Relaxed structures from a DFT study of gaseous IrH(CO); name: carbonylhydridoiridium

They can include metastable forms and fragments. An ion may have rearranged or come apart. Learned potentials proposed many of the starting structures.

The neutral form of IrH(CO) (1 C, 1 H, 1 Ir and 1 O atoms, singlet), relaxed in ωB97X-D3(BJ):
4
pbc="F F F"
Ir -0.053 0.224 -1.232
H -0.763 1.327 -0.433
C 0.299 -0.536 0.321
O 0.517 -1.015 1.344

The cation of IrH(CO) (1 C, 1 H, 1 Ir and 1 O atoms, charge +1, doublet), relaxed in ωB97X-D3(BJ):
4
pbc="F F F"
Ir 0.766 -0.585 0.86
H -0.507 -0.03 1.505
C 0.086 0.096 -0.708
O -0.345 0.519 -1.657

The anion of IrH(CO) (1 C, 1 H, 1 Ir and 1 O atoms, charge -1, doublet), relaxed in ωB97X-D3(BJ):
4
pbc="F F F"
Ir -0.299 0.504 -0.501
H -0.971 1.637 -1.626
C 0.409 -0.688 0.684
O 0.861 -1.453 1.444
